Relaxed crystal structures

Bi4MgO9 (P2/c), relaxed in r2SCAN:
{"group": "P2/c", "cell": {"a": 8.258, "b": 5.659, "c": 11.153, "beta": 130.19}, "sites": [["Bi", "4g", 0.2007, 0.1928, 0.0534], ["Bi", "4g", 0.3741, 0.2682, 0.8515], ["Mg", "2e", 0, 0.2687, 0.25], ["O", "2f", 0.5, 0.0618, 0.25], ["O", "4g", 0.1282, 0.1391, 0.6141], ["O", "4g", 0.1875, 0.3842, 0.2022], ["O", "4g", 0.2405, 0.0095, 0.4132], ["O", "4g", 0.2566, 0.4631, 0.9566]]}

Bi2MgO4 (C2/m), relaxed in r2SCAN:
{"group": "C2/m", "cell": {"a": 10.306, "b": 3.365, "c": 6.701, "beta": 115.17}, "sites": [["Bi", "4i", 0.2051, 0, 0.2265], ["Mg", "2c", 0, 0, 0.5], ["O", "4i", 0.1679, 0, 0.8056], ["O", "4i", 0.3779, 0, 0.5502]]}

NaBi5O8 (P-1), relaxed in r2SCAN:
{"group": "P-1", "cell": {"a": 7.302, "b": 7.415, "c": 10.296, "alpha": 71.34, "beta": 72.74, "gamma": 81.11}, "sites": [["Na", "2i", 0.2422, 0.4063, 0.4565], ["Bi", "2i", 0.0339, 0.3852, 0.1785], ["Bi", "2i", 0.0375, 0.8184, 0.2288], ["Bi", "2i", 0.2532, 0.9087, 0.4666], ["Bi", "2i", 0.3864, 0.2572, 0.8391], ["Bi", "2i", 0.4463, 0.7188, 0.8573], ["O", "2i", 0.0108, 0.5312, 0.3345], ["O", "2i", 0.011, 0.103, 0.5787], ["O", "2i", 0.0526, 0.3411, 0.9392], ["O", "2i", 0.2795, 0.1617, 0.7078], ["O", "2i", 0.3155, 0.174, 0.319], ["O", "2i", 0.325, 0.4665, 0.074], ["O", "2i", 0.3334, 0.7487, 0.3104], ["O", "2i", 0.3805, 0.5584, 0.7445]]}

Bi2TiO5 (Cmc21), relaxed in r2SCAN:
{"group": "Cmc2_1", "cell": {"a": 15.939, "b": 5.596, "c": 5.562}, "sites": [["Bi", "8b", 0.1693, 0.2063, 0], ["Ti", "4a", 0, 0.3087, 0.4531], ["O", "4a", 0, 0.4205, 0.7658], ["O", "8b", 0.094, 0.1467, 0.3856], ["O", "8b", 0.2458, 0.0297, 0.7122]]}

Bi2WO6 (C2/m), relaxed in r2SCAN:
{"group": "C2/m", "cell": {"a": 16.205, "b": 3.809, "c": 8.247, "beta": 102.09}, "sites": [["Bi", "4i", 0.167, 0, 0.07], ["Bi", "4i", 0.1798, 0, 0.6034], ["W", "4i", 0.4967, 0, 0.2961], ["O", "4i", 0.0062, 0, 0.6851], ["O", "4i", 0.2318, 0, 0.3647], ["O", "4i", 0.2526, 0, 0.8819], ["O", "4i", 0.3917, 0, 0.1615], ["O", "4i", 0.4219, 0, 0.4898], ["O", "4i", 0.4289, 0, 0.8329]]}

Bi2GeO5 (Cmc21), relaxed in r2SCAN:
{"group": "Cmc2_1", "cell": {"a": 15.722, "b": 5.519, "c": 5.401}, "sites": [["Bi", "8b", 0.1684, 0.2193, 0], ["Ge", "4a", 0, 0.3138, 0.4578], ["O", "4a", 0, 0.4163, 0.7719], ["O", "8b", 0.0959, 0.1682, 0.4065], ["O", "8b", 0.2481, 0.0146, 0.7236]]}
